Relaxed structures from a DFT study of a free-standing 0.57 nm diameter [100] nanowire of WSi2 (I4/mmm); 6 atoms per repeat

They can include metastable forms, forms that only their symmetry keeps from distorting, and reference structures, such as a clean host or a free molecule. Many lattices were held, and may come from another functional.

A wire (4 Si and 2 W atoms), relaxed in PBEsol:
6
Lattice="3.2138 0 0 0 16 0 0 -8 13.8564" pbc="T F F"
Si 1.607 4.88 4.597
W 0 3.46 6.169
W 0 5.792 6.278
Si 1.607 2.05 7.572
Si 1.607 4.737 7.94
Si 0 3.081 9.013

A wire (4 Si and 2 W atoms), relaxed in r2SCAN:
6
Lattice="3.2138 0 0 0 16 0 0 -8 13.8564" pbc="T F F"
Si 1.607 4.88 4.598
W 0 3.456 6.173
W 0 5.795 6.278
Si 1.607 2.06 7.577
Si 1.607 4.73 7.939
Si 0 3.079 9.004
